Relaxed surfaces of CuNiO2 (C2/m)

Miller indices refer to the conventional cell with roughly a = 5.5 Å, b = 2.9 Å, c = 5.7 Å, beta = 118.6°. A slab's termination, or an adsorbate's site, needn't be the most stable one. Unless it was free, the lattice is the bulk crystal's, which may come from another functional.

A (100) slab with H added as an adsorbate (8 Cu, 1 H, 8 Ni and 16 O atoms), relaxed in r2SCAN+U with the first 8 atoms held:
33
Lattice="-5.6509 0 0 -2.8254 -5.6034 0 0 0 22.2107" pbc="T T F"
O -5.653 -5.591 6
O -2.828 -5.591 5.998
Cu -4.241 -1.333 6.168
Cu -1.416 -1.333 6.169
Ni -7.066 -4.19 6.339
Ni -4.241 -4.19 6.34
O -5.652 -2.683 6.509
O -2.827 -2.681 6.509
O -7.066 -4.282 8.35
O -4.24 -4.293 8.351
Ni -5.644 -2.812 8.635
Ni -2.837 -2.812 8.635
Cu -5.644 -0.021 8.631
Cu -2.836 -0.021 8.631
O -1.415 -1.339 8.933
O -4.24 -1.333 9.016
O -5.662 -3.005 10.729
O -2.819 -3.005 10.729
Ni -1.415 -1.541 10.919
Cu -7.066 -4.362 11.107
Cu -4.24 -4.342 11.092
Ni -4.24 -1.564 11.113
O -5.691 -0.14 11.458
O -2.789 -0.14 11.458
O -4.24 -1.651 13.33
Ni -5.616 -0.126 13.452
Ni -2.864 -0.125 13.452
Cu -5.589 -3.037 13.668
Cu -2.891 -3.036 13.668
O -4.24 -4.431 13.833
O -7.066 -4.315 13.773
O -1.415 -1.574 13.999
H -1.414 -1.516 14.966

A (100) slab with H added as an adsorbate (8 Cu, 1 H, 8 Ni and 16 O atoms, net moment 0.6 μB), relaxed in r2SCAN+U with the first 8 atoms held:
33
Lattice="-5.6509 0 0 -2.8254 -5.6034 0 0 0 22.2107" pbc="T T F"
O -5.653 -5.591 6
O -2.828 -5.591 5.998
Cu -4.241 -1.333 6.168
Cu -1.416 -1.333 6.169
Ni -7.066 -4.19 6.339
Ni -4.241 -4.19 6.34
O -5.652 -2.683 6.509
O -2.827 -2.681 6.509
O -4.24 -4.298 8.347
O -7.066 -4.298 8.351
Ni -5.651 -2.812 8.629
Ni -2.829 -2.812 8.629
Cu -5.654 -0.034 8.634
Cu -2.826 -0.034 8.633
O -4.24 -1.339 9.004
O -1.415 -1.341 9.009
O -5.649 -3.023 10.697
O -2.832 -3.023 10.697
Cu -7.066 -4.341 11.037
Cu -4.24 -4.335 11.075
Ni -4.24 -1.553 11.064
Ni -1.415 -1.568 11.065
O -5.652 -0.066 11.42
O -2.828 -0.066 11.42
O -1.415 -1.845 13.186
O -4.239 -1.714 13.178
Ni -5.7 -0.336 13.403
Ni -2.781 -0.336 13.402
Cu -5.596 -3.142 13.537
Cu -2.885 -3.142 13.539
O -4.241 -4.539 13.868
O -7.066 -4.588 14.096
H -7.065 -4.598 15.063

A (100) slab (8 Cu, 8 Ni and 16 O atoms), relaxed in r2SCAN+U with the first 8 atoms held:
32
Lattice="-5.6509 0 0 -2.8254 -5.6034 0 0 0 22.2107" pbc="T T F"
O -5.653 -5.591 6
O -2.828 -5.591 5.998
Cu -4.241 -1.333 6.168
Cu -1.416 -1.333 6.169
Ni -7.066 -4.19 6.339
Ni -4.241 -4.19 6.34
O -5.652 -2.683 6.509
O -2.827 -2.681 6.509
O -7.066 -4.297 8.344
O -4.24 -4.298 8.343
Ni -5.652 -2.813 8.638
Ni -2.828 -2.813 8.638
Cu -5.653 -0.033 8.643
Cu -2.827 -0.033 8.643
O -4.24 -1.343 9.006
O -1.415 -1.343 9.005
O -5.653 -3.013 10.705
O -2.827 -3.013 10.705
Cu -7.066 -4.324 11.063
Cu -4.24 -4.323 11.069
Ni -4.24 -1.545 11.074
Ni -1.415 -1.543 11.072
O -5.653 -0.059 11.368
O -2.828 -0.059 11.367
O -4.239 -1.674 13.203
O -1.415 -1.672 13.201
Ni -5.65 -0.167 13.371
Ni -2.83 -0.167 13.37
Cu -5.654 -3.023 13.54
Cu -2.827 -3.023 13.542
O -7.066 -4.368 13.72
O -4.241 -4.367 13.697
